Relaxed surfaces of Zr3GaC (Cmcm)

Miller indices refer to the conventional cell with roughly a = 3.4 Å, b = 11.6 Å, c = 9.1 Å. A slab's termination, or an adsorbate's site, needn't be the most stable one. Unless it was free, the lattice is the bulk crystal's, which may come from another functional.

A (010) slab with H added as an adsorbate (8 C, 8 Ga, 1 H and 24 Zr atoms), relaxed in r2SCAN with the first 22 atoms held:
41
Lattice="6.8485 0 0 0 9.026 0 0 0 26.4794" pbc="T T F"
Ga 0 2.257 6.475
Ga 3.424 2.257 6.475
Zr 0 4.998 7.689
Zr 3.424 4.998 7.689
Zr 0 8.541 7.689
Zr 3.424 8.541 7.689
Zr 1.712 2.257 8.614
Zr 5.136 2.257 8.614
C 1.712 4.552 9.068
C 5.136 4.552 9.068
C 1.712 8.987 9.068
C 5.136 8.987 9.068
Zr 1.712 6.77 9.756
Zr 5.136 6.77 9.756
Zr 0 0.397 10.588
Zr 3.424 0.397 10.588
Zr 0 4.116 10.588
Zr 3.424 4.116 10.588
Ga 1.712 2.257 11.953
Ga 5.136 2.257 11.953
Ga 0 6.77 12.027
Ga 3.424 6.77 12.027
Zr 1.709 4.913 13.4
Zr 5.139 4.913 13.4
Zr 1.709 8.626 13.4
Zr 5.139 8.627 13.4
Zr 0 2.257 14.231
Zr 3.424 2.257 14.226
C 0 0.028 14.907
C 3.423 0.04 14.92
C 0 4.485 14.907
C 3.423 4.473 14.92
Zr 3.425 6.77 15.36
Zr 6.846 6.77 15.421
Zr 1.713 0.495 16.288
Zr 5.134 0.495 16.287
Zr 1.713 4.018 16.288
Zr 5.134 4.018 16.287
H 0.005 2.257 16.552
Ga 1.765 6.77 17.521
Ga 5.082 6.77 17.523

A (010) slab with H added as an adsorbate (8 C, 8 Ga, 1 H and 24 Zr atoms), relaxed in r2SCAN with the first 22 atoms held:
41
Lattice="6.8485 0 0 0 9.026 0 0 0 26.4794" pbc="T T F"
Ga 0 2.257 6.475
Ga 3.424 2.257 6.475
Zr 0 4.998 7.689
Zr 3.424 4.998 7.689
Zr 0 8.541 7.689
Zr 3.424 8.541 7.689
Zr 1.712 2.257 8.614
Zr 5.136 2.257 8.614
C 1.712 4.552 9.068
C 5.136 4.552 9.068
C 1.712 8.987 9.068
C 5.136 8.987 9.068
Zr 1.712 6.77 9.756
Zr 5.136 6.77 9.756
Zr 0 0.397 10.588
Zr 3.424 0.397 10.588
Zr 0 4.116 10.588
Zr 3.424 4.116 10.588
Ga 1.712 2.257 11.953
Ga 5.136 2.257 11.953
Ga 0 6.77 12.027
Ga 3.424 6.77 12.027
Zr 1.712 4.918 13.423
Zr 5.136 4.913 13.392
Zr 1.712 8.621 13.423
Zr 5.136 8.626 13.392
Zr 3.439 2.257 14.214
Zr 6.834 2.257 14.214
C 0.007 0.04 14.922
C 3.417 0.04 14.922
C 0.007 4.473 14.922
C 3.417 4.473 14.922
Zr 3.442 6.77 15.396
Zr 6.831 6.77 15.396
Zr 5.136 0.475 16.285
Zr 1.712 0.595 16.335
Zr 1.712 3.918 16.335
Zr 5.136 4.038 16.285
Ga 1.712 6.77 17.502
Ga 5.136 6.77 17.525
H 1.712 2.257 17.588

A (010) slab with H added as an adsorbate (8 C, 8 Ga, 1 H and 24 Zr atoms), relaxed in r2SCAN with the first 22 atoms held:
41
Lattice="6.8485 0 0 0 9.026 0 0 0 26.4794" pbc="T T F"
Ga 0 2.257 6.475
Ga 3.424 2.257 6.475
Zr 0 4.998 7.689
Zr 3.424 4.998 7.689
Zr 0 8.541 7.689
Zr 3.424 8.541 7.689
Zr 1.712 2.257 8.614
Zr 5.136 2.257 8.614
C 1.712 4.552 9.068
C 5.136 4.552 9.068
C 1.712 8.987 9.068
C 5.136 8.987 9.068
Zr 1.712 6.77 9.756
Zr 5.136 6.77 9.756
Zr 0 0.397 10.588
Zr 3.424 0.397 10.588
Zr 0 4.116 10.588
Zr 3.424 4.116 10.588
Ga 1.712 2.257 11.953
Ga 5.136 2.257 11.953
Ga 0 6.77 12.027
Ga 3.424 6.77 12.027
Zr 1.707 4.905 13.39
Zr 5.139 4.911 13.399
Zr 1.706 8.634 13.39
Zr 5.139 8.628 13.399
Zr 3.427 2.256 14.227
Zr 6.844 2.256 14.234
C 3.425 0.038 14.907
C 6.845 0.033 14.922
C 3.426 4.474 14.907
C 6.845 4.479 14.923
Zr 0.079 6.769 15.414
Zr 3.346 6.769 15.369
Zr 1.719 0.478 16.296
Zr 5.131 0.459 16.296
Zr 1.719 4.032 16.296
Zr 5.131 4.054 16.297
Ga 5.098 6.77 17.445
Ga 1.846 6.771 17.703
H 1.785 6.771 19.261

A (010) slab with OH added as an adsorbate (8 C, 8 Ga, 1 H, 1 O and 24 Zr atoms), relaxed in r2SCAN with the first 22 atoms held:
42
Lattice="6.8485 0 0 0 9.026 0 0 0 26.4794" pbc="T T F"
Ga 0 2.257 6.475
Ga 3.424 2.257 6.475
Zr 0 4.998 7.689
Zr 3.424 4.998 7.689
Zr 0 8.541 7.689
Zr 3.424 8.541 7.689
Zr 1.712 2.257 8.614
Zr 5.136 2.257 8.614
C 1.712 4.552 9.068
C 5.136 4.552 9.068
C 1.712 8.987 9.068
C 5.136 8.987 9.068
Zr 1.712 6.77 9.756
Zr 5.136 6.77 9.756
Zr 0 0.397 10.588
Zr 3.424 0.397 10.588
Zr 0 4.116 10.588
Zr 3.424 4.116 10.588
Ga 1.712 2.257 11.953
Ga 5.136 2.257 11.953
Ga 0 6.77 12.027
Ga 3.424 6.77 12.027
Zr 1.715 4.923 13.422
Zr 5.134 4.918 13.391
Zr 1.715 8.616 13.422
Zr 5.134 8.622 13.391
Zr 0.007 2.257 14.189
Zr 3.414 2.257 14.212
C 0.009 0.043 14.931
C 3.416 0.033 14.928
C 0.009 4.47 14.931
C 3.416 4.48 14.928
Zr 3.43 6.77 15.428
Zr 6.84 6.77 15.407
Zr 5.126 0.47 16.278
Zr 5.126 4.043 16.278
Zr 1.703 0.6 16.351
Zr 1.703 3.913 16.351
Ga 1.692 6.77 17.53
Ga 5.151 6.769 17.537
O 1.465 2.257 17.803
H 1.869 2.257 18.678

A (010) slab with OH added as an adsorbate (8 C, 8 Ga, 1 H, 1 O and 24 Zr atoms), relaxed in r2SCAN with the first 22 atoms held:
42
Lattice="6.8485 0 0 0 9.026 0 0 0 26.4794" pbc="T T F"
Ga 0 2.257 6.475
Ga 3.424 2.257 6.475
Zr 0 4.998 7.689
Zr 3.424 4.998 7.689
Zr 0 8.541 7.689
Zr 3.424 8.541 7.689
Zr 1.712 2.257 8.614
Zr 5.136 2.257 8.614
C 1.712 4.552 9.068
C 5.136 4.552 9.068
C 1.712 8.987 9.068
C 5.136 8.987 9.068
Zr 1.712 6.77 9.756
Zr 5.136 6.77 9.756
Zr 0 0.397 10.588
Zr 3.424 0.397 10.588
Zr 0 4.116 10.588
Zr 3.424 4.116 10.588
Ga 1.712 2.257 11.953
Ga 5.136 2.257 11.953
Ga 0 6.77 12.027
Ga 3.424 6.77 12.027
Zr 1.694 4.924 13.419
Zr 5.155 4.924 13.418
Zr 1.694 8.615 13.419
Zr 5.155 8.615 13.418
Zr 3.424 2.257 14.104
Zr 0.001 2.257 14.257
C 3.425 0.077 14.911
C 3.425 4.436 14.911
C 0 0.033 14.961
C 0 4.48 14.961
Zr 3.425 6.77 15.368
Zr 6.848 6.77 15.485
Zr 1.743 0.54 16.313
Zr 5.108 0.539 16.311
Zr 1.743 3.973 16.313
Zr 5.108 3.974 16.311
O 3.408 2.257 17.299
Ga 1.814 6.77 17.541
Ga 5.034 6.77 17.542
H 3.406 2.257 18.266

A (011) slab with H added as an adsorbate (12 C, 12 Ga, 1 H and 36 Zr atoms), relaxed in r2SCAN with the first 34 atoms held:
61
Lattice="6.8485 0 0 0 14.6412 0 0 0 24.948" pbc="T T F"
Zr 0 13.681 6.447
Zr 3.424 13.681 6.447
Zr 1.712 11.023 6.545
Zr 5.136 11.023 6.545
Zr 0 3.055 7.154
Zr 3.424 3.055 7.154
C 1.712 4.462 7.549
C 5.136 4.462 7.549
Ga 1.712 0.843 7.724
Ga 5.136 0.843 7.724
Ga 1.712 8.266 7.703
Ga 5.136 8.266 7.703
C 0 11.879 7.731
C 3.424 11.879 7.731
Zr 0 5.93 8.129
Zr 3.424 5.93 8.129
Zr 1.712 12.76 9.025
Zr 5.136 12.76 9.025
Zr 0 10.043 9.144
Zr 3.424 10.043 9.144
Zr 1.712 3.569 9.76
Zr 5.136 3.569 9.76
Zr 0 0.821 10.001
Zr 3.424 0.821 10.001
Zr 1.712 7.653 10.591
Zr 5.136 7.653 10.591
Ga 0 5.388 11.094
Ga 3.424 5.388 11.094
C 1.712 1.756 11.224
C 5.136 1.756 11.224
C 0 9.077 11.224
C 3.424 9.077 11.224
Ga 0 12.766 11.354
Ga 3.424 12.766 11.354
Zr 1.712 10.498 11.861
Zr 5.136 10.497 11.858
Zr 0.001 2.692 12.446
Zr 3.423 2.692 12.446
Zr 1.712 14.584 12.691
Zr 5.136 14.589 12.694
Zr 0.013 8.113 13.318
Zr 3.411 8.113 13.317
Zr 1.712 5.384 13.417
Zr 5.136 5.387 13.43
Zr 0.001 12.225 14.311
Zr 3.423 12.225 14.311
Ga 5.136 2.643 14.707
Ga 1.713 2.655 14.715
C 0.003 6.267 14.731
C 3.421 6.267 14.731
Ga 5.136 9.896 14.733
Ga 1.713 9.895 14.752
C 1.712 13.684 14.898
C 5.137 13.686 14.903
Zr 0 0.449 15.3
Zr 3.424 0.449 15.3
Zr 5.136 7.123 15.884
Zr 1.712 7.151 15.881
Zr 3.429 4.438 15.986
Zr 6.844 4.437 15.984
H 1.711 5.318 16.953

A (011) slab with H added as an adsorbate (12 C, 12 Ga, 1 H and 36 Zr atoms), relaxed in r2SCAN with the first 34 atoms held:
61
Lattice="6.8485 0 0 0 14.6412 0 0 0 24.948" pbc="T T F"
Zr 0 13.681 6.447
Zr 3.424 13.681 6.447
Zr 1.712 11.023 6.545
Zr 5.136 11.023 6.545
Zr 0 3.055 7.154
Zr 3.424 3.055 7.154
C 1.712 4.462 7.549
C 5.136 4.462 7.549
Ga 1.712 0.843 7.724
Ga 5.136 0.843 7.724
Ga 1.712 8.266 7.703
Ga 5.136 8.266 7.703
C 0 11.879 7.731
C 3.424 11.879 7.731
Zr 0 5.93 8.129
Zr 3.424 5.93 8.129
Zr 1.712 12.76 9.025
Zr 5.136 12.76 9.025
Zr 0 10.043 9.144
Zr 3.424 10.043 9.144
Zr 1.712 3.569 9.76
Zr 5.136 3.569 9.76
Zr 0 0.821 10.001
Zr 3.424 0.821 10.001
Zr 1.712 7.653 10.591
Zr 5.136 7.653 10.591
Ga 0 5.388 11.094
Ga 3.424 5.388 11.094
C 1.712 1.756 11.224
C 5.136 1.756 11.224
C 0 9.077 11.224
C 3.424 9.077 11.224
Ga 0 12.766 11.354
Ga 3.424 12.766 11.354
Zr 1.712 10.5 11.861
Zr 5.136 10.5 11.861
Zr 0 2.691 12.435
Zr 3.424 2.689 12.465
Zr 1.713 14.584 12.688
Zr 5.135 14.584 12.688
Zr 0 8.119 13.305
Zr 3.424 8.125 13.316
Zr 1.716 5.397 13.419
Zr 5.133 5.397 13.419
Zr 0 12.216 14.312
Zr 3.424 12.221 14.316
Ga 1.677 2.664 14.734
Ga 5.172 2.664 14.734
C 0 6.269 14.654
C 3.424 6.305 14.753
Ga 1.709 9.881 14.751
Ga 5.14 9.881 14.751
C 1.712 13.686 14.896
C 5.136 13.686 14.896
Zr 0 0.44 15.305
Zr 3.424 0.461 15.289
Zr 3.424 4.443 15.948
Zr 1.662 7.107 15.923
Zr 5.186 7.107 15.923
Zr 0 4.53 16.024
H 0 6.407 17.197

A (011) slab with OH added as an adsorbate (12 C, 12 Ga, 1 H, 1 O and 36 Zr atoms), relaxed in r2SCAN with the first 34 atoms held:
62
Lattice="6.8485 0 0 0 14.6412 0 0 0 24.948" pbc="T T F"
Zr 0 13.681 6.447
Zr 3.424 13.681 6.447
Zr 1.712 11.023 6.545
Zr 5.136 11.023 6.545
Zr 0 3.055 7.154
Zr 3.424 3.055 7.154
C 1.712 4.462 7.549
C 5.136 4.462 7.549
Ga 1.712 0.843 7.724
Ga 5.136 0.843 7.724
Ga 1.712 8.266 7.703
Ga 5.136 8.266 7.703
C 0 11.879 7.731
C 3.424 11.879 7.731
Zr 0 5.93 8.129
Zr 3.424 5.93 8.129
Zr 1.712 12.76 9.025
Zr 5.136 12.76 9.025
Zr 0 10.043 9.144
Zr 3.424 10.043 9.144
Zr 1.712 3.569 9.76
Zr 5.136 3.569 9.76
Zr 0 0.821 10.001
Zr 3.424 0.821 10.001
Zr 1.712 7.653 10.591
Zr 5.136 7.653 10.591
Ga 0 5.388 11.094
Ga 3.424 5.388 11.094
C 1.712 1.756 11.224
C 5.136 1.756 11.224
C 0 9.077 11.224
C 3.424 9.077 11.224
Ga 0 12.766 11.354
Ga 3.424 12.766 11.354
Zr 1.712 10.495 11.868
Zr 5.136 10.499 11.855
Zr 0 2.692 12.445
Zr 3.425 2.692 12.445
Zr 1.712 14.589 12.692
Zr 5.136 14.592 12.696
Zr 0.014 8.117 13.313
Zr 3.411 8.116 13.313
Zr 1.712 5.386 13.421
Zr 5.136 5.381 13.435
Zr 0.003 12.226 14.31
Zr 3.421 12.227 14.31
Ga 5.137 2.638 14.706
Ga 1.712 2.66 14.705
C 0.008 6.265 14.744
C 3.416 6.265 14.742
Ga 5.136 9.908 14.726
Ga 1.713 9.88 14.772
C 1.712 13.686 14.902
C 5.136 13.685 14.901
Zr 3.426 0.451 15.3
Zr 6.847 0.45 15.3
Zr 1.712 7.137 15.884
Zr 5.135 7.163 15.853
Zr 0.007 4.436 15.996
Zr 3.417 4.435 15.994
O 1.713 5.212 17.264
H 1.713 5.32 18.219

A (011) slab with OH added as an adsorbate (12 C, 12 Ga, 1 H, 1 O and 36 Zr atoms), relaxed in r2SCAN with the first 34 atoms held:
62
Lattice="6.8485 0 0 0 14.6412 0 0 0 24.948" pbc="T T F"
Zr 0 13.681 6.447
Zr 3.424 13.681 6.447
Zr 1.712 11.023 6.545
Zr 5.136 11.023 6.545
Zr 0 3.055 7.154
Zr 3.424 3.055 7.154
C 1.712 4.462 7.549
C 5.136 4.462 7.549
Ga 1.712 0.843 7.724
Ga 5.136 0.843 7.724
Ga 1.712 8.266 7.703
Ga 5.136 8.266 7.703
C 0 11.879 7.731
C 3.424 11.879 7.731
Zr 0 5.93 8.129
Zr 3.424 5.93 8.129
Zr 1.712 12.76 9.025
Zr 5.136 12.76 9.025
Zr 0 10.043 9.144
Zr 3.424 10.043 9.144
Zr 1.712 3.569 9.76
Zr 5.136 3.569 9.76
Zr 0 0.821 10.001
Zr 3.424 0.821 10.001
Zr 1.712 7.653 10.591
Zr 5.136 7.653 10.591
Ga 0 5.388 11.094
Ga 3.424 5.388 11.094
C 1.712 1.756 11.224
C 5.136 1.756 11.224
C 0 9.077 11.224
C 3.424 9.077 11.224
Ga 0 12.766 11.354
Ga 3.424 12.766 11.354
Zr 1.715 10.495 11.854
Zr 5.133 10.495 11.854
Zr 0 2.698 12.449
Zr 3.424 2.699 12.429
Zr 1.715 14.59 12.688
Zr 5.134 14.59 12.688
Zr 0 8.112 13.286
Zr 1.711 5.412 13.438
Zr 5.138 5.412 13.438
Zr 3.424 8.132 13.36
Zr 0 12.227 14.314
Zr 3.424 12.209 14.313
Ga 1.752 2.655 14.709
Ga 5.097 2.655 14.709
C 0 6.281 14.726
Ga 1.67 9.897 14.718
Ga 5.178 9.897 14.718
C 3.424 6.297 14.752
C 1.711 13.683 14.897
C 5.138 13.683 14.897
Zr 3.424 0.436 15.303
Zr 0 0.466 15.283
Zr 0 4.392 15.95
Zr 3.424 4.504 15.993
Zr 1.598 7.139 16.011
Zr 5.25 7.139 16.011
O 0 7.877 17.323
H 0 8.833 17.455

A (130) slab with H added as an adsorbate (8 C, 8 Ga, 1 H and 24 Zr atoms), relaxed in r2SCAN with the first 20 atoms held:
41
Lattice="7.7205 0 0 0 9.026 0 0 0 23.9154" pbc="T T F"
Ga 2.033 6.77 6.361
Zr 7.578 4.899 6.649
Zr 4.912 6.77 6.625
Zr 7.578 8.64 6.649
C 5.434 0.005 6.886
C 5.434 4.508 6.886
Ga 0.992 2.257 7.232
Zr 3.222 0.427 7.254
Zr 3.222 4.086 7.254
Zr 5.869 2.257 7.393
Ga 7.707 6.77 8.723
Zr 2.86 6.77 9.092
Zr 5.461 4.952 9.18
Zr 5.461 8.587 9.18
C 3.182 0.018 9.474
C 3.182 4.495 9.474
Zr 0.943 0.44 9.658
Zr 0.943 4.073 9.658
Zr 3.678 2.257 9.853
Ga 6.473 2.257 10.091
Ga 5.306 6.77 11.348
Zr 0.384 6.77 11.566
Zr 3.114 4.951 11.757
Zr 3.114 8.589 11.757
C 0.878 4.532 11.948
C 0.878 9.007 11.948
Zr 6.324 0.432 12.241
Zr 6.324 4.081 12.241
Zr 1.208 2.257 12.301
Ga 4.078 2.257 12.647
Zr 5.894 6.77 14.066
Zr 0.853 4.935 14.164
Ga 3.08 6.77 14.191
Zr 0.853 8.604 14.164
C 6.361 0.004 14.52
C 6.361 4.509 14.52
Zr 4.222 0.478 14.796
Zr 6.891 2.257 14.809
Zr 4.222 4.035 14.796
Ga 2 2.257 14.999
H 5.021 2.257 15.727

A (130) slab with H added as an adsorbate (8 C, 8 Ga, 1 H and 24 Zr atoms), relaxed in r2SCAN with the first 20 atoms held:
41
Lattice="7.7205 0 0 0 9.026 0 0 0 23.9154" pbc="T T F"
Ga 2.033 6.77 6.361
Zr 7.578 4.899 6.649
Zr 4.912 6.77 6.625
Zr 7.578 8.64 6.649
C 5.434 0.005 6.886
C 5.434 4.508 6.886
Ga 0.992 2.257 7.232
Zr 3.222 0.427 7.254
Zr 3.222 4.086 7.254
Zr 5.869 2.257 7.393
Ga 7.707 6.77 8.723
Zr 2.86 6.77 9.092
Zr 5.461 4.952 9.18
Zr 5.461 8.587 9.18
C 3.182 0.018 9.474
C 3.182 4.495 9.474
Zr 0.943 0.44 9.658
Zr 0.943 4.073 9.658
Zr 3.678 2.257 9.853
Ga 6.473 2.257 10.091
Ga 5.297 6.77 11.34
Zr 0.371 6.77 11.528
Zr 3.106 4.954 11.755
Zr 3.106 8.585 11.755
C 0.875 4.534 11.952
C 0.875 9.005 11.952
Zr 6.325 0.442 12.245
Zr 6.325 4.071 12.245
Zr 1.199 2.257 12.334
Ga 4.062 2.257 12.686
Zr 5.95 6.77 14.05
Zr 0.819 5 14.188
Ga 3.121 6.77 14.189
Zr 0.819 8.539 14.188
C 6.324 0.02 14.522
C 6.324 4.493 14.522
Zr 4.185 0.386 14.762
Zr 6.872 2.257 14.798
Zr 4.185 4.127 14.762
Ga 2.027 2.257 15.042
H 0.074 6.77 14.997

A (130) slab with OH added as an adsorbate (8 C, 8 Ga, 1 H, 1 O and 24 Zr atoms), relaxed in r2SCAN with the first 20 atoms held:
42
Lattice="7.7205 0 0 0 9.026 0 0 0 23.9154" pbc="T T F"
Ga 2.033 6.77 6.361
Zr 7.578 4.899 6.649
Zr 4.912 6.77 6.625
Zr 7.578 8.64 6.649
C 5.434 0.005 6.886
C 5.434 4.508 6.886
Ga 0.992 2.257 7.232
Zr 3.222 0.427 7.254
Zr 3.222 4.086 7.254
Zr 5.869 2.257 7.393
Ga 7.707 6.77 8.723
Zr 2.86 6.77 9.092
Zr 5.461 4.952 9.18
Zr 5.461 8.587 9.18
C 3.182 0.018 9.474
C 3.182 4.495 9.474
Zr 0.943 0.44 9.658
Zr 0.943 4.073 9.658
Zr 3.678 2.257 9.853
Ga 6.473 2.257 10.091
Ga 5.299 6.77 11.336
Zr 0.385 6.77 11.56
Zr 3.109 4.961 11.759
Zr 3.109 8.578 11.759
C 0.876 4.533 11.947
C 0.876 9.006 11.947
Zr 6.321 0.429 12.231
Zr 6.321 4.084 12.23
Zr 1.204 2.257 12.291
Ga 4.085 2.257 12.675
Zr 5.883 6.77 14.031
Zr 0.848 4.93 14.166
Zr 0.848 8.609 14.166
Ga 3.078 6.77 14.254
C 6.345 4.528 14.487
C 6.345 9.011 14.488
Zr 4.223 0.48 14.829
Zr 6.848 2.257 14.815
Zr 4.222 4.033 14.829
Ga 1.895 2.256 14.992
O 4.997 2.257 16.1
H 4.977 2.257 17.062

A (130) slab with OH added as an adsorbate (8 C, 8 Ga, 1 H, 1 O and 24 Zr atoms), relaxed in r2SCAN with the first 20 atoms held:
42
Lattice="7.7205 0 0 0 9.026 0 0 0 23.9154" pbc="T T F"
Ga 2.033 6.77 6.361
Zr 7.578 4.899 6.649
Zr 4.912 6.77 6.625
Zr 7.578 8.64 6.649
C 5.434 0.005 6.886
C 5.434 4.508 6.886
Ga 0.992 2.257 7.232
Zr 3.222 0.427 7.254
Zr 3.222 4.086 7.254
Zr 5.869 2.257 7.393
Ga 7.707 6.77 8.723
Zr 2.86 6.77 9.092
Zr 5.461 4.952 9.18
Zr 5.461 8.587 9.18
C 3.182 0.018 9.474
C 3.182 4.495 9.474
Zr 0.943 0.44 9.658
Zr 0.943 4.073 9.658
Zr 3.678 2.257 9.853
Ga 6.473 2.257 10.091
Ga 5.294 6.77 11.37
Zr 0.371 6.769 11.569
Zr 3.109 4.939 11.746
Zr 3.109 8.6 11.746
C 0.888 4.531 11.964
C 0.888 9.008 11.964
Zr 6.346 0.445 12.244
Zr 6.346 4.068 12.245
Zr 1.224 2.256 12.34
Ga 4.088 2.257 12.662
Ga 3.223 6.77 14.034
Zr 6.018 6.769 14.09
Zr 0.838 4.993 14.219
Zr 0.837 8.546 14.219
C 6.321 0.059 14.506
C 6.322 4.453 14.506
Zr 4.194 0.403 14.745
Zr 4.194 4.11 14.746
Zr 6.882 2.257 14.807
Ga 2.029 2.256 15.049
O 0.178 6.769 15.434
H 7.707 6.773 16.378

A (112) slab (16 C, 16 Ga and 48 Zr atoms), relaxed in r2SCAN:
80
Lattice="11.3301 0 0 -2.0698 11.8464 0 0 0 25.6184" pbc="T T F"
C 5.599 0.348 7.911
C 9.145 11.774 7.941
Zr 4.228 1.825 8.287
Ga 1.678 3.386 8.28
Ga 0.784 8.905 8.252
Zr 3.215 7.633 8.387
Zr 7.477 0.877 8.687
Zr 10.667 1.774 8.754
Zr 9.558 7.733 8.834
Zr 6.456 6.751 8.864
Zr -0.312 11.472 8.867
Zr 8.902 4.722 9.046
Zr 0.694 5.837 9.051
Zr 7.876 10.557 9.067
Ga 6.401 3.475 9.378
Zr 2.879 10.792 9.351
Zr 3.876 4.885 9.509
Ga 5.382 9.279 9.463
C 3.574 0.636 10.074
C 9.29 0.587 10.124
C 8.237 6.515 10.204
C 2.556 6.6 10.189
Zr 2.211 2.309 10.846
Ga -0.243 3.786 10.796
Ga -1.303 9.702 10.846
Zr 1.173 8.267 10.969
Zr 5.405 1.553 11.299
Zr 8.558 2.445 11.3
Zr 4.393 7.413 11.383
Zr 7.541 8.325 11.43
Zr 5.773 11.288 11.54
Zr 11.047 0.39 11.643
Zr 6.843 5.342 11.614
Zr 10.05 6.282 11.632
Zr 0.837 11.415 12.02
Zr 1.871 5.497 12.087
Ga 3.316 9.951 12.147
Ga 4.339 4.061 12.18
C 7.181 1.274 12.745
C 1.537 1.258 12.755
C 0.479 7.178 12.863
C 6.165 7.161 12.873
Ga 9.007 4.375 13.438
Zr 0.145 2.939 13.531
Ga 7.961 10.331 13.472
Zr -0.89 8.868 13.599
Zr 3.296 2.154 13.986
Zr 6.504 3.094 14.005
Zr 2.299 8.046 13.975
Zr 5.504 8.995 14.078
Zr 5.805 0.111 14.188
Zr 8.953 1.023 14.236
Zr 4.788 5.991 14.318
Zr 7.941 6.883 14.32
Zr 0.843 0.169 14.649
Ga 2.259 4.65 14.822
Zr -0.195 6.126 14.772
Ga 1.249 10.581 14.772
C 10.79 1.836 15.43
C 5.109 1.921 15.415
C 4.056 7.849 15.495
C 9.772 7.8 15.545
Zr 9.47 3.551 16.109
Ga 6.945 4.961 16.241
Ga 5.894 11.003 16.155
Zr 8.398 9.491 16.267
Zr 1.322 2.599 16.567
Zr 4.444 3.714 16.572
Zr 3.4 9.725 16.552
Zr 3.788 0.703 16.784
Zr 6.89 1.685 16.754
Zr 0.258 8.81 16.751
Zr 2.679 6.662 16.864
Zr 5.869 7.559 16.931
Zr 10.131 0.803 17.231
Ga 0.338 5.049 17.338
Zr 9.118 6.611 17.332
Ga -0.838 11.377 17.367
C 7.747 8.087 17.708
C 2.131 8.508 17.677

A (152) slab (12 C, 12 Ga and 36 Zr atoms), relaxed in r2SCAN:
60
Lattice="10.3203 0 0 -4.6395 9.8031 0 0 0 24.683" pbc="T T F"
Zr 8.095 3.857 7.648
Zr 0.371 1.982 7.728
Ga 7.104 6.721 7.684
Zr 0.626 9.612 7.948
C -0.028 4.122 7.993
Zr 4.833 8.594 8.042
C 2.729 9.072 8.142
Ga 3.057 1.635 8.336
Zr 2.141 4.422 8.475
Zr -0.491 6.343 8.509
Zr 7.845 1.178 9.239
Ga 4.546 6.004 9.168
Zr 5.235 3.114 9.311
C 0.009 8.304 9.607
Zr -2.269 8.823 9.599
C 7.468 3.413 9.71
Zr 2.265 7.705 9.76
Ga 0.148 0.741 10.156
Zr -0.604 3.678 10.224
Zr 7.247 5.66 10.247
Zr 4.958 0.395 11.02
Zr 2.372 2.384 11.039
Ga 1.619 5.256 11.067
Zr 5.235 8.014 11.334
C 4.645 2.656 11.435
C -2.833 7.595 11.482
Zr -0.595 7.09 11.573
Ga 3.042 9.8 11.823
Zr 6.904 2.934 11.88
Zr 4.326 4.922 11.891
Zr -0.465 1.646 12.803
Zr -2.527 9.461 12.792
Ga -1.243 4.582 12.86
Zr 2.394 7.293 13.11
C 1.793 1.924 13.248
C 4.632 6.787 13.201
Zr 6.884 6.368 13.349
Zr 4.067 2.195 13.644
Ga 0.18 9.127 13.616
Zr 1.481 4.184 13.663
Zr 4.872 8.722 14.436
Zr 7.043 0.902 14.459
Ga 6.291 3.839 14.527
Zr -0.465 6.677 14.923
C 9.291 1.166 14.973
Zr 4.068 5.559 15.084
C 1.79 6.078 15.076
Zr 1.203 1.466 15.372
Zr -1.406 3.401 15.444
Ga -2.747 8.378 15.515
Zr 4.298 0.157 16.208
Zr 2.29 8.04 16.174
Ga 3.382 2.945 16.347
C -0.93 5.31 16.541
Zr 7.287 5.788 16.641
C 6.467 0.458 16.69
Zr 1.173 4.771 16.735
Zr 8.664 0.722 17.035
Zr 6.068 2.597 16.955
Ga 5.016 7.661 16.999

A (132) slab (10 C, 10 Ga and 30 Zr atoms), relaxed in r2SCAN:
50
Lattice="7.7205 0 0 -3.1643 10.3736 0 0 0 25.4532" pbc="T T F"
Zr 0.5 1.897 7.724
Ga 3.255 1.739 7.754
Zr 4.282 8.843 7.958
C 0.065 3.931 8.341
Zr 5.477 3.439 8.392
Zr 2.238 4.442 8.381
C 2.277 9.061 8.497
Ga 4.494 6.193 8.76
Zr 0.087 9.369 8.761
Zr -0.457 6.033 9.143
Zr 5.859 0.604 9.616
Ga 0.966 0.355 9.952
Zr 2.284 7.562 10.066
C 0.041 7.857 10.45
Zr 3.17 2.169 10.541
C 5.421 2.703 10.511
Zr -0.054 3.195 10.548
Zr -2.226 8.06 10.936
Ga 2.162 4.914 11.12
Zr 5.011 4.864 11.258
Zr 0.426 9.631 11.937
Ga 3.271 9.537 12.06
Zr -0.057 6.345 12.278
C 3.164 1.407 12.727
Zr 5.407 1.937 12.651
C 5.442 6.593 12.727
Zr 0.922 0.877 12.803
Zr 3.222 6.842 13.176
Ga -0.107 3.65 13.393
Zr 2.738 3.556 13.516
Zr -1.847 8.323 14.196
Ga 1.002 8.273 14.333
Zr 5.391 5.127 14.518
C 0.908 0.111 14.942
Zr 3.159 0.644 14.912
Zr 3.219 9.992 14.905
C 3.124 5.33 15.004
Zr 0.88 5.624 15.387
Ga 5.363 2.458 15.501
Zr 0.47 2.209 15.837
Zr 3.622 7.153 16.31
Zr 3.077 3.818 16.692
Ga -1.33 6.994 16.693
C 0.887 4.126 16.956
Zr 0.926 8.745 17.072
C 3.099 9.256 17.112
Zr -2.313 9.748 17.061
Zr -1.117 4.343 17.495
Zr 5.829 0.916 17.729
Ga 3.073 1.074 17.699
